Relaxed crystal structures

MnIrB (Amm2), relaxed in r2SCAN:
{"group": "Amm2", "cell": {"a": 3.459, "b": 23.303, "c": 5.991}, "sites": [["Mn", "2a", 0, 0, 0.886], ["Mn", "4d", 0, 0.086, 0.4959], ["Mn", "4d", 0, 0.1292, 0.9763], ["Mn", "4e", 0.5, 0.2268, 0.028], ["Ir", "2b", 0.5, 0, 0.555], ["Ir", "4e", 0.5, 0.0583, 0.1566], ["Ir", "4e", 0.5, 0.1617, 0.6677], ["Ir", "4d", 0, 0.1968, 0.3406], ["B", "2a", 0, 0, 0.289], ["B", "4e", 0.5, 0.0729, 0.7949], ["B", "4e", 0.5, 0.144, 0.2909], ["B", "4d", 0, 0.2157, 0.711]]}

MnRhB (Amm2), relaxed in r2SCAN:
{"group": "Amm2", "cell": {"a": 3.309, "b": 23.635, "c": 6.053}, "sites": [["Mn", "2a", 0, 0, 0.886], ["Mn", "4d", 0, 0.0863, 0.5111], ["Mn", "4d", 0, 0.1286, 0.9714], ["Mn", "4e", 0.5, 0.2267, 0.0198], ["Rh", "2b", 0.5, 0, 0.549], ["Rh", "4e", 0.5, 0.0575, 0.1646], ["Rh", "4e", 0.5, 0.1633, 0.6645], ["Rh", "4d", 0, 0.1963, 0.3349], ["B", "2a", 0, 0, 0.2915], ["B", "4e", 0.5, 0.0724, 0.7959], ["B", "4e", 0.5, 0.1425, 0.2862], ["B", "4d", 0, 0.2176, 0.7063]]}

MnIrB (Pmc21), relaxed in r2SCAN:
{"group": "Pmc2_1", "cell": {"a": 3.453, "b": 23.323, "c": 6}, "sites": [["Mn", "2a", 0, 0.0209, 0.49], ["Mn", "2a", 0, 0.1082, 0.8853], ["Mn", "2a", 0, 0.1947, 0.4912], ["Mn", "2a", 0, 0.2377, 0.9751], ["Mn", "2b", 0.5, 0.3357, 0.0256], ["Mn", "2b", 0.5, 0.3816, 0.5258], ["Mn", "2a", 0, 0.4774, 0.476], ["Ir", "2b", 0.5, 0.0504, 0.1554], ["Ir", "2b", 0.5, 0.109, 0.5532], ["Ir", "2b", 0.5, 0.1668, 0.1538], ["Ir", "2b", 0.5, 0.2699, 0.6658], ["Ir", "2a", 0, 0.3051, 0.3385], ["Ir", "2a", 0, 0.411, 0.8366], ["Ir", "2b", 0.5, 0.4471, 0.1654], ["B", "2b", 0.5, 0.0361, 0.7881], ["B", "2a", 0, 0.1076, 0.288], ["B", "2b", 0.5, 0.1814, 0.7927], ["B", "2b", 0.5, 0.2527, 0.2874], ["B", "2a", 0, 0.3238, 0.7078], ["B", "2a", 0, 0.3927, 0.2073], ["B", "2b", 0.5, 0.4655, 0.796]]}

MnIrB (Amm2), relaxed in r2SCAN:
{"group": "Amm2", "cell": {"a": 3.521, "b": 22.761, "c": 6.02}, "sites": [["Mn", "4d", 0, 0.0832, 0.5223], ["Mn", "4d", 0, 0.1288, 0.0085], ["Mn", "4e", 0.5, 0.2267, 0.0663], ["Mn", "2b", 0.5, 0, 0.5662], ["Ir", "2a", 0, 0, 0.884], ["Ir", "4e", 0.5, 0.0588, 0.1942], ["Ir", "4e", 0.5, 0.1591, 0.7027], ["Ir", "4d", 0, 0.1971, 0.3792], ["B", "2a", 0, 0, 0.2591], ["B", "4e", 0.5, 0.0692, 0.8363], ["B", "4e", 0.5, 0.1442, 0.3348], ["B", "4d", 0, 0.2141, 0.7455]]}

MnIrB (Pm), relaxed in r2SCAN:
{"group": "Pm", "cell": {"a": 6.067, "b": 10.428, "c": 6.563, "beta": 90.31}, "sites": [["Mn", "1a", 0.0271, 0, 0.6689], ["Mn", "1a", 0.5061, 0, 0.8227], ["Mn", "2c", 0.0196, 0.3365, 0.6579], ["Mn", "2c", 0.5253, 0.3368, 0.824], ["Mn", "2c", 0.4646, 0.1581, 0.157], ["Mn", "2c", 0.9673, 0.1599, 0.3242], ["Mn", "1b", 0.4687, 0.5, 0.1621], ["Mn", "1a", 0.1446, 0, 0.0632], ["Ir", "1b", 0.9659, 0.5, 0.3303], ["Ir", "1a", 0.6539, 0, 0.434], ["Ir", "2c", 0.1628, 0.3277, 0.0551], ["Ir", "2c", 0.6555, 0.328, 0.4234], ["Ir", "2c", 0.3294, 0.1709, 0.5519], ["Ir", "2c", 0.8314, 0.1639, 0.9309], ["Ir", "1b", 0.3387, 0.5, 0.5609], ["Ir", "1b", 0.8387, 0.5, 0.9282], ["B", "1a", 0.7679, 0, 0.1144], ["B", "1a", 0.2795, 0, 0.3854], ["B", "2c", 0.8036, 0.3346, 0.1241], ["B", "2c", 0.2896, 0.3351, 0.3606], ["B", "2c", 0.6949, 0.1667, 0.6234], ["B", "2c", 0.1981, 0.1646, 0.8548], ["B", "1b", 0.7231, 0.5, 0.605], ["B", "1b", 0.2083, 0.5, 0.8717]]}
